Relaxed structures: La8GeSe7

One point defect at a time was put into La8GeSe7: Ge-on-Se antisite (site 1 of 3); La vacancy (site 3 of 3); H interstitial. The perfect cell has 32 atoms. Its lattice was held, and the atoms relaxed.

A neutral Ge-on-Se antisite (site 1 of 3) in La8GeSe7 (I4/mmm), 32-atom cell, relaxed in r2SCAN:
{"group": "P4/mmm", "cell": {"a": 8.675, "c": 12.268}, "sites": [["Ge", "1a", 0, 0, 0], ["Ge", "1b", 0, 0, 0.5], ["Ge", "1d", 0.5, 0.5, 0.5], ["La", "2g", 0, 0, 0.2501], ["La", "2h", 0.5, 0.5, 0.2546], ["La", "4i", 0, 0.5, 0.2497], ["La", "4j", 0.2454, 0.2454, 0], ["La", "4k", 0.2498, 0.2498, 0.5], ["Se", "1c", 0.5, 0.5, 0], ["Se", "2e", 0, 0.5, 0.5], ["Se", "2f", 0, 0.5, 0], ["Se", "8r", 0.2509, 0.2509, 0.2493]]}

A neutral Ge-on-Se antisite (site 1 of 3) in La8GeSe7 (I4/mmm), 32-atom cell, relaxed in PBEsol:
{"group": "P4/mmm", "cell": {"a": 8.548, "c": 12.088}, "sites": [["Ge", "1a", 0, 0, 0], ["Ge", "1b", 0, 0, 0.5], ["Ge", "1d", 0.5, 0.5, 0.5], ["La", "2g", 0, 0, 0.2494], ["La", "2h", 0.5, 0.5, 0.252], ["La", "4i", 0, 0.5, 0.2502], ["La", "4j", 0.2474, 0.2474, 0], ["La", "4k", 0.25, 0.25, 0.5], ["Se", "1c", 0.5, 0.5, 0], ["Se", "2e", 0, 0.5, 0.5], ["Se", "2f", 0, 0.5, 0], ["Se", "8r", 0.2506, 0.2506, 0.2495]]}

A neutral La vacancy (site 3 of 3) in La8GeSe7 (I4/mmm), 32-atom cell, relaxed in r2SCAN:
{"group": "Amm2", "cell": {"a": 12.268, "b": 12.268, "c": 12.268}, "sites": [["Ge", "2a", 0, 0, 0.0004], ["Ge", "2b", 0.5, 0, 0.4957], ["La", "2a", 0, 0, 0.2454], ["La", "2a", 0, 0, 0.7545], ["La", "2b", 0.5, 0, 0.2536], ["La", "4c", 0.2477, 0, 0.9978], ["La", "4c", 0.2574, 0, 0.502], ["La", "4d", 0, 0.2457, 0.0001], ["La", "4e", 0.5, 0.2451, 0.4994], ["La", "8f", 0.2516, 0.2482, 0.7502], ["Se", "2a", 0, 0, 0.4997], ["Se", "2b", 0.5, 0, 0.0041], ["Se", "4c", 0.25, 0, 0.75], ["Se", "4c", 0.2503, 0, 0.2498], ["Se", "4d", 0, 0.2496, 0.7501], ["Se", "4e", 0.5, 0.2499, 0.7494], ["Se", "8f", 0.2507, 0.2499, 0.5002]]}

A neutral La vacancy (site 3 of 3) in La8GeSe7 (I4/mmm), 32-atom cell, relaxed in PBEsol:
{"group": "Amm2", "cell": {"a": 12.088, "b": 12.088, "c": 12.088}, "sites": [["Ge", "2a", 0, 0, 0.0003], ["Ge", "2b", 0.5, 0, 0.4974], ["La", "2a", 0, 0, 0.2472], ["La", "2a", 0, 0, 0.7525], ["La", "2b", 0.5, 0, 0.253], ["La", "4c", 0.2489, 0, 0.9981], ["La", "4c", 0.2547, 0, 0.5017], ["La", "4d", 0, 0.2474, 0.0001], ["La", "4e", 0.5, 0.247, 0.4996], ["La", "8f", 0.2516, 0.2484, 0.7501], ["Se", "2a", 0, 0, 0.4997], ["Se", "2b", 0.5, 0, 0.0029], ["Se", "4c", 0.2505, 0, 0.2498], ["Se", "4c", 0.2516, 0, 0.7503], ["Se", "4d", 0, 0.2496, 0.7501], ["Se", "4e", 0.5, 0.2484, 0.7498], ["Se", "8f", 0.2506, 0.25, 0.5001]]}

A neutral H interstitial in La8GeSe7 (I4/mmm), 32-atom cell, relaxed in r2SCAN:
33
Lattice="0 6.1339 6.1339 0 6.1339 -6.1339 -12.2678 0 0" pbc="T T T"
Ge -12.241 6.102 -6.102
La -2.992 6.122 -6.122
Se -9.083 6.039 -3.163
Se -12.237 3.109 -3.109
Se -6.114 3.062 -3.062
La -3.054 3.065 -3.065
Se -2.995 6.136 -3.053
Se -6.216 9.194 -3.06
La -9.17 3.027 -3.027
La -6.074 6.127 -3.015
La -12.157 6.22 -3.046
La -9.321 9.102 -2.968
H -10.712 7.695 -1.562
La -9.236 6.227 -0.093
La -12.157 9.18 -0.086
La -9.233 0.04 -0.04
Se -6.112 0.001 -0.001
La -0.028 2.982 -0.034
Se -9.234 3.116 0.049
La -6.159 3.124 0
Se -3.093 3.056 0.001
Ge -6.187 6.139 -0.005
La -3.173 6.123 0.011
La -6.074 9.149 0.007
Se -2.995 9.187 -0.002
Se -0.113 6.045 0.089
Se -9.083 9.297 0.094
Se -0.126 3.158 2.976
Se -9.234 6.085 3.018
La -6.159 6.134 3.01
La -3.138 3.068 3.066
Se -3.093 6.133 3.078
La -0.028 6.168 3.151

A neutral H interstitial in La8GeSe7 (I4/mmm), 32-atom cell, relaxed in PBEsol:
33
Lattice="0 6.0442 6.0442 0 6.0442 -6.0442 -12.0884 0 0" pbc="T T T"
Ge -12.061 6.014 -6.014
La -2.971 6.032 -6.032
Se -12.056 3.062 -3.062
Se -8.959 5.961 -3.108
La -9.034 2.987 -2.987
Se -6.023 3.017 -3.017
La -3.007 3.023 -3.023
La -5.986 6.037 -2.996
Se -2.952 6.048 -3.008
La -11.985 6.123 -2.985
Se -6.121 9.058 -3.014
La -9.173 8.98 -2.936
H -10.566 7.572 -1.528
La -9.117 6.13 -0.086
La -11.985 9.029 -0.079
La -9.073 0.037 -0.037
Se -6.023 0.002 -0.002
Se -3.049 3.011 -0.001
La -0.031 2.961 -0.031
Se -9.101 3.069 0.044
La -6.069 3.056 0.002
Ge -6.095 6.05 -0.005
La -3.106 6.033 0.012
La -5.986 9.04 0.007
Se -2.952 9.052 -0.004
Se -0.105 5.961 0.083
Se -8.959 9.152 0.083
Se -0.112 3.103 2.941
La -3.088 3.025 3.019
Se -9.101 6 2.975
La -6.069 6.043 2.988
Se -3.049 6.045 3.033
La -0.031 6.075 3.083
